Relaxed structures from a DFT study of Be on In's site at the In core of the 90° Shockley partial in InP (F-43m)

They can include metastable forms and reference structures, such as a clean host or a free molecule. Learned potentials proposed many of the starting structures, and made any amorphous part.

The defect in the dipole's cell (BeIn287P288, charge -1), relaxed in r2SCAN:
576
Lattice="20.4103 -20.5032 0.021 22.9027 20.5032 -0.0398 0 0 16.707" pbc="T T T"
P 11.416 -10.67 0.023
P 18.671 -10.674 0.011
In 21.087 -9.828 0.006
P 21.127 -7.265 0.013
P 28.295 -7.276 0.003
In 8.961 -6.352 0.011
In 23.54 -6.408 0.006
In 30.695 -6.432 0.019
P 30.761 -3.878 -0.001
P 37.687 -3.91 -0.004
P 23.678 -3.847 0.006
In 3.973 -2.977 0.007
In 18.899 -2.992 0.004
In 26.088 -2.966 -0.008
P 19.334 -0.454 0.011
P 36.888 2.939 -0.004
P 22.069 2.988 -0.001
P 15.025 3.125 0.019
In 17.396 3.928 0.02
In 24.495 3.861 -0.009
P 24.603 6.419 -0.004
P 31.884 6.354 0.032
P 17.45 6.463 0.017
In 34.308 7.244 -0.005
In 12.659 7.272 -0.007
In 19.843 7.3 0.002
In 27.028 7.263 -0.002
P 12.651 9.805 -0.009
P 19.844 9.846 0.004
P 27.058 9.828 -0.008
In 15.045 10.646 0.033
In 22.242 10.702 -0.009
In 29.478 10.688 0.002
P 22.187 13.257 -0.015
P 29.451 13.257 -0.019
In 17.387 14.05 -0.006
In 24.591 14.11 -0.021
P 24.467 16.668 -0.036
In 19.635 17.506 -0.03
In 31.881 3.767 0.094
P 15.004 13.187 0.076
In 33.158 -3.051 0.238
In 14.549 0.631 0.291
P 33.913 -0.615 0.845
In 12.046 0.616 1.502
P 35.997 -0.591 1.794
P 12.729 -3.692 1.919
In 12.658 -6.279 2.027
P 30.016 -0.495 1.991
In 25.362 0.437 2.001
In 40.887 0.449 2.038
P 11.437 3.057 2.036
In 6.77 3.898 2.026
In 9.078 7.275 2.026
In 23.229 17.518 2.046
P 22.9 20.069 2.009
P 17.642 -17.502 2.093
In 20.052 -16.652 2.086
P 19.923 -14.094 2.092
P 27.096 -14.063 2.062
In 15.028 -13.26 2.1
In 22.329 -13.248 2.084
P 15.028 -10.671 2.093
P 22.287 -10.69 2.09
P 29.456 -10.687 2.076
In 31.861 -9.885 2.093
In 10.212 -9.765 2.112
In 17.455 -9.816 2.099
In 24.688 -9.835 2.085
P 31.846 -7.354 2.089
P 24.715 -7.279 2.091
P 10.228 -7.175 2.097
P 17.497 -7.243 2.105
In 19.929 -6.404 2.101
In 27.114 -6.425 2.087
P 27.211 -3.869 2.079
P 5.239 -3.812 2.1
P 20.069 -3.84 2.108
In 36.516 -3.093 2.1
In 22.503 -2.975 2.089
In 29.61 -3.032 2.082
In 7.66 -2.912 2.121
In 15.253 -2.929 2.078
P 22.908 -0.432 2.077
In 4.859 0.429 2.09
In 18.277 0.434 2.138
P 4.416 2.97 2.061
P 18.514 2.988 2.101
P 25.703 2.984 2.068
In 35.554 3.707 2.088
In 28.169 3.812 2.068
In 20.908 3.861 2.096
In 13.795 3.962 2.078
P 35.512 6.315 2.07
P 21.009 6.416 2.091
P 28.244 6.385 2.079
P 13.85 6.491 2.095
In 30.681 7.234 2.123
In 16.253 7.283 2.106
In 23.413 7.283 2.087
P 16.249 9.823 2.116
P 23.44 9.842 2.082
P 30.704 9.821 2.09
In 18.639 10.681 2.095
In 25.852 10.699 2.079
P 18.586 13.229 2.091
P 25.817 13.262 2.069
In 20.972 14.098 2.075
In 28.233 14.129 2.073
P 20.844 16.65 2.056
In 34.227 -6.513 2.209
P 15.915 -0.45 2.167
P 7.33 -0.363 2.163
P 33.04 2.871 2.229
P 34.165 -3.984 2.357
In 32.353 0.385 2.609
P 12.309 -0.424 3.866
In 28.818 0.416 4.037
In 37.146 0.42 3.992
In 11.625 -2.889 4.095
P 3.578 -0.444 4.122
P 26.421 -0.446 4.139
P 39.635 -0.43 4.076
In 1.165 0.432 4.132
P 14.931 2.972 4.137
P 7.888 3.101 4.134
In 39.299 3.846 4.138
In 10.265 3.961 4.121
P 10.264 6.496 4.127
P 24.444 16.651 4.137
In 19.646 17.535 4.137
P 21.243 -17.52 4.178
In 23.64 -16.665 4.172
P 16.282 -14.089 4.185
P 23.517 -14.111 4.175
In 25.909 -13.254 4.17
In 18.702 -13.242 4.179
P 11.418 -10.68 4.191
P 18.672 -10.677 4.183
P 25.858 -10.705 4.176
In 28.254 -9.872 4.167
In 13.825 -9.758 4.175
In 21.089 -9.833 4.181
P 21.126 -7.272 4.185
P 28.247 -7.334 4.174
P 13.843 -7.167 4.155
In 30.658 -6.579 4.18
In 16.294 -6.36 4.197
In 23.537 -6.415 4.179
In 9.024 -6.248 4.187
P 30.636 -4.063 4.152
P 23.664 -3.856 4.177
P 37.706 -3.886 4.198
P 16.404 -3.793 4.214
P 9.06 -3.642 4.184
In 3.944 -2.99 4.172
In 18.873 -2.965 4.196
In 26.076 -2.994 4.167
In 14.698 0.4 4.23
In 21.762 0.435 4.2
P 29.356 2.94 4.179
P 22.081 2.984 4.179
P 36.872 2.972 4.16
In 17.316 3.842 4.178
In 24.506 3.851 4.161
P 31.879 6.348 4.231
P 17.413 6.397 4.188
P 24.615 6.415 4.167
In 34.311 7.23 4.161
In 12.66 7.305 4.18
In 19.809 7.26 4.177
In 27.039 7.273 4.163
P 12.646 9.839 4.178
P 19.829 9.814 4.177
P 27.078 9.845 4.162
In 15.054 10.634 4.21
In 22.226 10.683 4.17
In 29.501 10.725 4.17
P 22.175 13.239 4.162
P 29.506 13.308 4.154
In 17.391 14.068 4.183
In 24.577 14.095 4.153
P 19.324 -0.431 4.277
In 8.39 0.586 4.338
In 31.863 3.76 4.312
P 15.025 13.167 4.252
In 32.932 -3.107 4.437
P 32.243 -0.633 5.079
In 10.85 0.606 5.665
P 30.167 -0.639 5.944
P 36.148 -0.477 6.144
In 29.578 -3.128 6.229
In 7.603 -2.941 6.238
P 6.996 -0.451 6.233
In 40.859 0.437 6.163
P 4.391 2.977 6.25
P 11.439 3.052 6.175
In 28.135 3.845 6.242
In 6.76 3.883 6.248
In 13.822 3.872 6.224
P 13.842 6.423 6.249
In 9.067 7.292 6.225
In 25.843 10.674 6.249
P 25.797 13.235 6.24
In 20.969 14.1 6.248
In 28.21 14.093 6.234
P 20.838 16.655 6.229
In 23.224 17.524 6.222
P 22.894 20.076 6.187
P 17.62 -17.51 6.27
In 20.035 -16.66 6.27
P 19.913 -14.1 6.271
P 27.092 -14.072 6.273
In 22.322 -13.256 6.269
In 15.068 -13.21 6.275
P 22.281 -10.696 6.272
P 29.452 -10.672 6.264
P 15.039 -10.632 6.271
In 31.854 -9.858 6.287
In 10.213 -9.777 6.278
In 17.469 -9.807 6.273
In 24.684 -9.845 6.27
P 24.704 -7.29 6.271
P 31.844 -7.325 6.292
P 10.224 -7.188 6.271
P 17.508 -7.242 6.276
In 27.108 -6.461 6.269
In 19.937 -6.405 6.274
In 12.654 -6.294 6.274
P 5.196 -3.857 6.252
P 27.181 -3.908 6.263
P 20.073 -3.847 6.278
P 12.713 -3.708 6.288
In 22.506 -2.986 6.27
In 36.502 -3.018 6.268
In 15.21 -2.905 6.323
P 22.919 -0.446 6.281
In 4.632 0.419 6.263
In 18.057 0.437 6.342
In 25.335 0.45 6.257
P 18.473 2.974 6.273
P 25.685 2.995 6.259
In 20.885 3.84 6.261
In 35.644 3.837 6.278
P 20.996 6.399 6.264
P 28.233 6.408 6.259
P 35.559 6.405 6.254
In 16.235 7.26 6.274
In 23.404 7.263 6.253
In 30.669 7.255 6.298
P 16.243 9.803 6.296
P 23.43 9.822 6.255
P 30.698 9.833 6.264
In 18.635 10.663 6.265
P 18.588 13.211 6.262
In 34.236 -6.504 6.353
P 34.184 -3.971 6.447
P 33.223 2.936 6.403
P 15.58 -0.363 6.492
In 33.818 0.439 6.793
P 10.609 -0.388 8.059
In 29.111 0.422 8.17
In 37.357 0.393 8.206
P 37.687 -3.911 8.348
P 8.851 -3.822 8.339
In 3.948 -2.996 8.342
In 26.09 -2.969 8.344
In 11.253 -2.867 8.276
P 26.611 -0.442 8.269
P 39.765 -0.441 8.291
In 1.131 0.427 8.35
In 8.194 0.378 8.296
In 21.735 0.436 8.348
P 7.949 2.955 8.299
P 29.393 2.967 8.305
P 14.981 3.084 8.342
In 10.284 3.914 8.256
In 24.488 3.856 8.345
In 39.296 3.851 8.329
P 24.596 6.412 8.348
P 10.259 6.454 8.304
In 34.309 7.244 8.345
In 12.655 7.277 8.323
P 12.649 9.81 8.338
P 27.05 9.818 8.344
In 22.232 10.689 8.343
P 22.175 13.244 8.336
P 29.435 13.237 8.33
In 17.388 14.05 8.346
In 24.578 14.095 8.327
P 24.445 16.651 8.31
In 19.634 17.506 8.322
P 21.241 -17.52 8.362
In 23.639 -16.663 8.364
P 16.282 -14.086 8.364
P 23.525 -14.105 8.361
In 18.702 -13.24 8.362
In 25.916 -13.233 8.365
P 11.415 -10.669 8.372
P 18.672 -10.675 8.362
P 25.881 -10.681 8.362
In 13.827 -9.767 8.37
In 21.088 -9.829 8.36
In 28.281 -9.835 8.361
P 21.128 -7.267 8.364
P 28.298 -7.283 8.361
P 13.856 -7.179 8.37
In 8.945 -6.378 8.357
In 16.306 -6.381 8.37
In 23.541 -6.41 8.36
In 30.696 -6.434 8.373
P 30.764 -3.879 8.352
P 16.431 -3.819 8.388
P 23.679 -3.849 8.357
In 18.892 -2.992 8.377
P 3.552 -0.453 8.387
P 19.314 -0.453 8.371
P 36.887 2.938 8.35
P 22.061 2.983 8.354
In 31.882 3.766 8.445
In 17.364 3.894 8.361
P 17.433 6.436 8.363
P 31.885 6.353 8.383
In 19.828 7.282 8.352
In 27.023 7.254 8.351
P 19.835 9.831 8.356
In 15.044 10.649 8.379
In 29.471 10.673 8.355
P 15.004 13.189 8.428
In 33.162 -3.053 8.592
In 14.439 0.597 8.653
P 33.918 -0.614 9.198
In 11.938 0.626 10.013
P 35.999 -0.595 10.144
P 30.021 -0.496 10.343
In 20.043 -16.652 10.45
P 19.919 -14.095 10.448
P 27.112 -14.118 10.438
In 22.324 -13.247 10.445
P 22.286 -10.689 10.446
P 29.458 -10.709 10.445
In 31.859 -9.893 10.446
In 24.688 -9.833 10.446
P 31.845 -7.36 10.443
P 24.717 -7.278 10.445
P 10.219 -7.184 10.447
In 27.117 -6.427 10.442
In 12.628 -6.215 10.428
P 5.183 -3.853 10.44
P 27.215 -3.872 10.431
P 12.646 -3.593 10.394
In 7.597 -2.986 10.443
In 22.511 -2.977 10.442
In 29.614 -3.033 10.435
P 22.915 -0.435 10.426
In 25.367 0.435 10.351
In 40.868 0.445 10.408
P 4.436 2.969 10.424
P 25.703 2.982 10.419
P 11.439 3.117 10.358
In 35.552 3.706 10.442
In 6.824 3.83 10.402
In 28.169 3.809 10.42
In 20.897 3.854 10.445
In 13.787 4.013 10.357
P 35.51 6.315 10.423
P 20.998 6.41 10.444
P 28.242 6.381 10.431
P 13.847 6.527 10.438
In 9.085 7.249 10.412
In 16.256 7.296 10.444
In 23.404 7.272 10.438
P 23.427 9.83 10.435
P 30.702 9.813 10.443
In 18.64 10.683 10.444
In 25.839 10.68 10.43
P 18.583 13.23 10.443
P 25.792 13.24 10.42
In 20.97 14.095 10.427
In 28.206 14.093 10.418
P 20.839 16.647 10.411
In 23.224 17.512 10.4
P 22.874 20.062 10.399
P 17.635 -17.506 10.451
In 15.026 -13.264 10.454
P 15.029 -10.676 10.45
In 10.213 -9.773 10.462
In 17.457 -9.824 10.453
P 17.505 -7.254 10.461
In 19.934 -6.412 10.455
P 20.081 -3.848 10.464
In 36.516 -3.099 10.454
In 15.205 -2.957 10.472
P 15.848 -0.452 10.528
P 7.215 -0.443 10.481
In 4.775 0.419 10.452
In 18.261 0.432 10.493
P 18.491 2.987 10.456
In 30.68 7.229 10.474
P 16.248 9.832 10.465
In 34.226 -6.517 10.563
P 33.039 2.871 10.582
P 34.165 -3.988 10.712
In 32.358 0.383 10.964
P 39.621 -0.434 12.444
In 28.823 0.416 12.389
In 37.134 0.417 12.352
P 21.253 -17.521 12.533
In 23.651 -16.668 12.528
P 16.279 -14.097 12.536
P 23.52 -14.113 12.531
In 25.916 -13.268 12.524
In 18.698 -13.247 12.534
P 11.415 -10.681 12.546
P 18.674 -10.684 12.536
P 25.861 -10.716 12.53
In 28.255 -9.877 12.527
In 13.821 -9.759 12.526
In 21.088 -9.836 12.534
P 21.132 -7.276 12.537
P 28.248 -7.338 12.53
P 13.843 -7.164 12.507
In 30.659 -6.583 12.535
In 16.299 -6.376 12.549
In 23.54 -6.412 12.531
In 8.976 -6.334 12.538
P 30.636 -4.066 12.507
P 23.673 -3.855 12.528
P 8.922 -3.76 12.528
In 3.937 -3.004 12.529
In 18.888 -2.975 12.547
In 26.083 -2.992 12.518
In 11.337 -2.771 12.505
P 3.58 -0.457 12.515
P 26.426 -0.445 12.489
P 11.116 -0.197 12.462
In 1.166 0.43 12.509
In 8.524 0.449 12.487
In 21.771 0.434 12.544
P 29.357 2.939 12.532
P 8.006 2.976 12.492
P 22.077 2.983 12.527
P 36.865 2.969 12.515
P 14.916 3.142 12.495
In 24.504 3.846 12.511
In 39.293 3.84 12.494
In 10.362 3.889 12.521
In 17.358 3.902 12.537
P 10.28 6.432 12.509
P 17.416 6.441 12.542
P 24.608 6.408 12.519
In 34.31 7.229 12.515
In 12.655 7.299 12.54
In 19.821 7.276 12.533
In 27.032 7.26 12.516
P 12.643 9.832 12.534
P 19.829 9.825 12.532
P 27.061 9.827 12.515
In 22.228 10.686 12.525
In 29.483 10.692 12.524
P 22.172 13.24 12.517
P 29.461 13.265 12.507
In 17.389 14.064 12.539
In 24.574 14.091 12.509
P 24.437 16.646 12.493
In 19.645 17.532 12.494
P 37.704 -3.89 12.554
P 16.418 -3.807 12.564
P 19.329 -0.438 12.617
In 15.016 0.653 12.605
P 31.878 6.347 12.585
In 15.052 10.63 12.565
P 15.023 13.162 12.606
In 31.863 3.76 12.665
In 32.931 -3.109 12.792
P 32.242 -0.635 13.433
P 30.166 -0.64 14.299
Be 11.279 0.707 14.431
P 36.139 -0.48 14.503
P 7.218 -0.422 14.532
In 40.86 0.436 14.524
P 17.622 -17.511 14.623
In 20.037 -16.663 14.621
P 19.911 -14.102 14.625
P 27.113 -14.11 14.608
In 22.318 -13.256 14.62
In 15.067 -13.22 14.625
P 22.279 -10.696 14.625
P 29.456 -10.687 14.619
P 15.044 -10.646 14.611
In 31.856 -9.865 14.646
In 10.214 -9.779 14.638
In 17.472 -9.816 14.624
In 24.679 -9.841 14.614
P 17.518 -7.253 14.623
P 24.702 -7.287 14.622
P 31.843 -7.332 14.648
P 10.219 -7.19 14.627
In 27.105 -6.455 14.62
In 19.945 -6.411 14.624
In 12.64 -6.266 14.599
P 20.089 -3.853 14.624
P 27.18 -3.904 14.617
P 5.192 -3.848 14.617
P 12.675 -3.665 14.558
In 29.577 -3.129 14.583
In 7.601 -2.961 14.609
In 22.517 -2.985 14.621
In 36.499 -3.021 14.624
In 15.188 -2.923 14.638
P 22.928 -0.445 14.625
In 4.788 0.423 14.567
In 25.341 0.451 14.606
P 11.455 2.843 14.57
P 4.436 2.971 14.586
P 18.479 2.99 14.626
P 25.687 2.996 14.61
In 6.82 3.836 14.578
In 20.898 3.846 14.614
In 28.136 3.845 14.596
In 35.639 3.835 14.633
P 13.825 6.413 14.615
P 21.001 6.406 14.618
P 28.233 6.408 14.613
P 35.556 6.403 14.608
In 9.081 7.274 14.586
In 16.224 7.254 14.642
In 23.41 7.267 14.608
P 23.433 9.827 14.61
P 30.698 9.831 14.62
In 18.631 10.662 14.622
In 25.846 10.679 14.605
P 18.588 13.21 14.618
P 25.8 13.241 14.596
In 20.969 14.1 14.605
In 28.214 14.097 14.595
P 20.842 16.656 14.586
In 23.23 17.523 14.583
P 22.898 20.074 14.557
In 34.235 -6.509 14.709
In 18.106 0.447 14.691
In 13.782 3.864 14.658
In 30.669 7.254 14.654
P 16.237 9.799 14.652
P 34.182 -3.975 14.802
P 15.584 -0.365 14.813
P 33.219 2.935 14.759
In 33.809 0.438 15.151
P 10.724 -0.33 16.243
In 29.108 0.423 16.525
In 11.282 -2.835 16.578
P 26.608 -0.439 16.625
P 39.76 -0.442 16.645
In 37.353 0.393 16.562
In 10.334 3.872 16.625
P 21.256 -17.522 16.704
In 23.653 -16.669 16.696
P 16.282 -14.086 16.718
P 23.528 -14.109 16.702
In 18.701 -13.239 16.716
In 25.914 -13.229 16.681
P 25.879 -10.677 16.699
In 13.832 -9.783 16.703
In 28.277 -9.825 16.702
P 13.868 -7.201 16.668
In 16.311 -6.383 16.706
P 8.879 -3.787 16.707
P 16.44 -3.82 16.695
P 3.661 -0.425 16.696
In 1.206 0.429 16.681
In 8.321 0.436 16.661
In 21.75 0.441 16.692
P 7.965 2.987 16.674
P 29.392 2.967 16.66
In 39.297 3.851 16.682
P 10.275 6.42 16.655
